Relaxed structures from a DFT study of these cases:
- a 2-atom Ru cluster on monolayer WS2
- a single Ru adatom on monolayer WS2
- a 3-atom Ru cluster on monolayer WS2
- a 4-atom Ru cluster on monolayer WS2
- a 5-atom Ru cluster on monolayer WS2
- a 6-atom Ru cluster on monolayer WS2

They can include metastable forms and reference structures, such as a clean host or a free molecule. Learned potentials proposed many of the starting structures, and made any amorphous part.

A slab (Ru6S32W16, net moment 2 μB), relaxed in r2SCAN+rVV10:
54
Lattice="12.6804 0 0 6.3402 10.9816 0 0 0 21.6" pbc="T T F"
S 1.554 0.936 1.989
S 4.77 0.919 1.98
S 7.925 0.901 2.029
S 11.091 0.916 2.026
S 3.157 3.65 1.962
S 9.505 3.626 1.999
S 6.36 3.655 1.971
S 12.665 3.665 2.02
S 4.762 6.423 1.969
S 7.916 6.419 1.988
S 11.085 6.378 1.991
S 14.267 6.392 1.974
S 6.354 9.159 2.025
S 9.495 9.171 1.994
S 12.711 9.155 1.992
S 15.885 9.168 1.994
W 3.159 0.049 3.542
W 4.76 2.767 3.525
W 3.19 5.473 3.521
W 6.325 5.485 3.533
W 9.474 5.463 3.549
W 12.687 5.502 3.547
W 11.102 8.233 3.53
W 14.311 8.219 3.543
W 12.687 0.014 3.583
W 7.909 2.743 3.574
W 11.08 2.748 3.586
W 14.271 2.759 3.564
W 4.765 8.226 3.569
W 7.935 8.23 3.557
W 12.665 10.976 3.556
W 15.855 10.968 3.588
S 1.586 0.933 5.134
S 11.095 0.916 5.148
S 4.7 0.985 5.135
S 3.182 3.672 5.107
S 6.321 3.665 5.114
S 9.495 3.654 5.141
S 4.759 6.389 5.108
S 14.352 6.407 5.121
S 10.933 6.465 5.146
S 12.72 8.977 5.143
S 15.864 9.139 5.138
S 9.626 9.259 5.127
S 7.907 0.896 5.171
S 12.675 3.678 5.163
S 7.896 6.33 5.153
S 6.349 9.157 5.171
Ru 12.577 5.769 6.367
Ru 8.201 8.217 6.39
Ru 12.472 10.738 6.375
Ru 10.301 7.011 7.246
Ru 12.549 8.122 7.247
Ru 10.466 9.466 7.222

A slab (Ru6S32W16, net moment 10 μB), relaxed in r2SCAN+rVV10:
54
Lattice="12.6804 0 0 6.3402 10.9816 0 0 0 21.6" pbc="T T F"
S 1.585 0.914 1.998
S 4.736 0.922 1.994
S 7.925 0.915 1.984
S 11.114 0.922 1.994
S 3.165 3.663 2.002
S 6.324 3.674 1.994
S 9.526 3.674 1.994
S 12.685 3.663 2.002
S 4.757 6.407 1.999
S 7.925 6.414 1.993
S 11.094 6.407 1.998
S 14.266 6.4 2.002
S 6.347 9.147 1.993
S 9.503 9.147 1.993
S 12.677 9.131 1.994
S 15.854 9.131 1.994
W 7.925 2.788 3.526
W 12.644 10.96 3.526
W 15.887 10.96 3.526
W 1.585 2.743 3.566
W 4.746 2.751 3.571
W 11.104 2.751 3.572
W 3.172 5.492 3.567
W 6.35 5.504 3.559
W 9.5 5.504 3.559
W 12.678 5.492 3.566
W 4.771 8.238 3.559
W 7.925 8.236 3.567
W 11.079 8.238 3.559
W 14.265 8.226 3.571
W 6.346 10.966 3.559
W 9.504 10.966 3.559
S 7.925 0.915 4.96
S 1.585 0.906 5.126
S 3.16 3.666 5.13
S 12.69 3.666 5.13
S 4.763 6.41 5.126
S 7.925 6.41 5.133
S 11.088 6.41 5.126
S 14.265 6.394 5.13
S 6.344 9.149 5.133
S 9.507 9.149 5.133
S 4.712 0.932 5.171
S 11.138 0.932 5.171
S 6.304 3.689 5.171
S 9.546 3.689 5.171
S 12.674 9.106 5.171
S 15.857 9.106 5.171
Ru 6.522 0.105 6.432
Ru 9.329 0.105 6.432
Ru 7.926 2.536 6.432
Ru 6.687 1.63 8.501
Ru 9.164 1.63 8.501
Ru 14.265 10.466 8.501

A slab (Ru6S32W16), relaxed in PBEsol:
54
Lattice="12.5852 0 0 6.2926 10.8991 0 0 0 21.4378" pbc="T T F"
S 4.735 0.908 1.947
S 3.129 3.625 1.934
S 6.307 3.62 1.933
S 14.156 6.349 1.947
S 4.722 6.38 1.934
S 7.858 6.366 1.943
S 1.542 0.932 1.954
S 7.863 0.891 1.992
S 11.01 0.908 1.989
S 9.434 3.596 1.956
S 12.572 3.643 1.989
S 11.003 6.335 1.966
S 6.303 9.091 1.989
S 9.423 9.099 1.968
S 12.609 9.086 1.976
S 15.764 9.097 1.962
W 6.278 0.001 3.535
W 3.128 0.05 3.514
W 4.724 2.743 3.498
W 7.851 2.721 3.54
W 14.162 2.74 3.54
W 3.165 5.439 3.499
W 6.274 5.44 3.496
W 9.406 5.412 3.515
W 12.595 5.466 3.526
W 4.732 8.166 3.545
W 7.866 8.16 3.526
W 11.01 8.169 3.516
W 14.21 8.161 3.524
W 0.01 0.014 3.553
W 10.995 2.727 3.552
W 15.738 10.884 3.557
S 1.573 0.926 5.115
S 7.856 0.894 5.139
S 11.014 0.91 5.121
S 4.663 0.978 5.115
S 3.16 3.647 5.084
S 6.274 3.636 5.085
S 9.424 3.624 5.115
S 12.576 3.657 5.131
S 4.729 6.339 5.086
S 7.83 6.278 5.102
S 10.814 6.412 5.144
S 14.257 6.369 5.116
S 6.316 9.084 5.14
S 15.748 9.075 5.122
S 9.576 9.219 5.126
S 12.632 8.882 5.152
Ru 12.485 5.706 6.311
Ru 8.14 8.142 6.323
Ru 12.43 10.688 6.318
Ru 10.188 7.044 7.224
Ru 12.408 8.018 7.226
Ru 10.444 9.438 7.17

A slab (Ru6S32W16), relaxed in rev-vdW-DF2:
54
Lattice="12.6932 0 0 6.3466 10.9926 0 0 0 21.6218" pbc="T T F"
S 3.157 3.657 1.95
S 1.556 0.938 1.974
S 4.773 0.915 1.968
S 7.932 0.898 2.014
S 11.105 0.915 2.011
S 9.516 3.63 1.978
S 6.362 3.653 1.95
S 12.679 3.676 2.01
S 4.762 6.434 1.954
S 7.927 6.42 1.967
S 11.096 6.394 1.995
S 14.277 6.404 1.97
S 6.359 9.168 2.013
S 9.506 9.175 1.994
S 12.716 9.16 2.002
S 15.898 9.174 1.985
W 3.154 0.052 3.545
W 4.764 2.77 3.523
W 3.192 5.484 3.526
W 6.326 5.486 3.525
W 9.484 5.457 3.55
W 0.01 0.015 3.583
W 6.331 0 3.565
W 7.919 2.745 3.568
W 11.088 2.75 3.582
W 14.285 2.763 3.565
W 12.703 5.514 3.559
W 4.772 8.236 3.573
W 7.935 8.229 3.561
W 11.105 8.241 3.555
W 14.335 8.229 3.558
W 15.873 10.978 3.587
S 4.705 0.994 5.146
S 3.187 3.677 5.119
S 6.328 3.667 5.121
S 7.894 6.329 5.142
S 4.768 6.393 5.122
S 1.585 0.938 5.153
S 7.921 0.903 5.175
S 11.108 0.918 5.16
S 9.504 3.652 5.156
S 12.687 3.683 5.166
S 14.382 6.419 5.156
S 10.909 6.466 5.186
S 12.744 8.96 5.193
S 6.367 9.162 5.178
S 15.887 9.154 5.161
S 9.656 9.3 5.171
Ru 12.591 5.756 6.375
Ru 8.217 8.206 6.388
Ru 12.512 10.771 6.383
Ru 10.546 9.516 7.242
Ru 10.277 7.103 7.301
Ru 12.523 8.071 7.302

A slab (Ru6S32W16, net moment 4 μB), relaxed in PBEsol:
54
Lattice="12.5852 0 0 6.2926 10.8991 0 0 0 21.4378" pbc="T T F"
S 7.867 6.363 1.943
S 6.298 9.081 1.943
S 9.434 9.08 1.943
S 1.572 0.908 1.955
S 4.72 0.911 1.97
S 7.865 0.908 2.007
S 11.011 0.91 1.968
S 3.151 3.631 1.966
S 6.29 3.63 1.97
S 9.44 3.631 1.968
S 12.584 3.632 1.964
S 4.72 6.358 1.954
S 11.012 6.357 1.955
S 14.159 6.362 1.965
S 12.588 9.081 1.97
S 15.728 9.082 1.97
W 1.574 2.72 3.529
W 4.721 2.724 3.546
W 11.012 2.725 3.542
W 7.866 2.767 3.54
W 3.151 5.452 3.529
W 6.309 5.465 3.519
W 9.423 5.464 3.52
W 12.582 5.452 3.529
W 4.741 8.18 3.518
W 7.866 8.174 3.523
W 10.99 8.18 3.52
W 14.158 8.176 3.545
W 6.297 10.878 3.52
W 9.432 10.877 3.519
W 12.547 10.877 3.54
W 15.768 10.878 3.54
S 7.865 0.908 5.036
S 1.573 0.896 5.088
S 3.134 3.641 5.097
S 12.598 3.64 5.096
S 14.159 6.343 5.096
S 4.731 6.365 5.088
S 7.865 6.368 5.098
S 11.001 6.363 5.088
S 6.301 9.077 5.098
S 9.43 9.078 5.098
S 4.645 0.924 5.157
S 11.084 0.928 5.156
S 6.243 3.689 5.156
S 9.492 3.686 5.156
S 12.562 9.01 5.157
S 15.755 9.011 5.156
Ru 6.379 0.05 6.395
Ru 9.352 0.052 6.394
Ru 7.867 2.624 6.394
Ru 6.695 1.586 8.373
Ru 9.037 1.584 8.374
Ru 14.157 10.455 8.374

A slab (Ru6S32W16, net moment 4 μB), relaxed in rev-vdW-DF2:
54
Lattice="12.6932 0 0 6.3466 10.9926 0 0 0 21.6218" pbc="T T F"
S 1.587 0.914 1.977
S 4.761 0.917 1.992
S 7.933 0.916 2.028
S 11.106 0.917 1.992
S 3.176 3.663 1.985
S 6.346 3.664 1.992
S 9.52 3.664 1.992
S 12.691 3.663 1.985
S 4.761 6.413 1.977
S 7.933 6.419 1.967
S 11.105 6.413 1.977
S 14.28 6.415 1.985
S 6.352 9.158 1.967
S 9.515 9.158 1.967
S 12.694 9.161 1.992
S 15.866 9.161 1.992
W 1.587 2.744 3.558
W 4.76 2.748 3.572
W 11.107 2.748 3.571
W 7.933 2.79 3.571
W 3.177 5.499 3.558
W 6.362 5.513 3.551
W 9.504 5.513 3.551
W 12.689 5.499 3.558
W 4.782 8.25 3.552
W 7.933 8.245 3.556
W 11.085 8.25 3.552
W 14.28 8.244 3.571
W 6.353 10.971 3.552
W 9.514 10.971 3.552
W 12.657 10.972 3.572
W 15.902 10.972 3.572
S 1.587 0.906 5.129
S 7.934 0.916 5.075
S 3.161 3.671 5.133
S 12.706 3.671 5.133
S 4.769 6.418 5.129
S 7.933 6.422 5.139
S 11.098 6.417 5.129
S 14.28 6.398 5.133
S 6.355 9.156 5.139
S 9.512 9.156 5.139
S 4.689 0.934 5.193
S 11.178 0.934 5.193
S 6.296 3.717 5.193
S 9.571 3.717 5.193
S 12.673 9.09 5.193
S 15.887 9.09 5.193
Ru 6.442 0.054 6.464
Ru 9.425 0.054 6.463
Ru 7.933 2.639 6.464
Ru 6.75 1.601 8.453
Ru 9.117 1.6 8.452
Ru 14.28 10.544 8.454
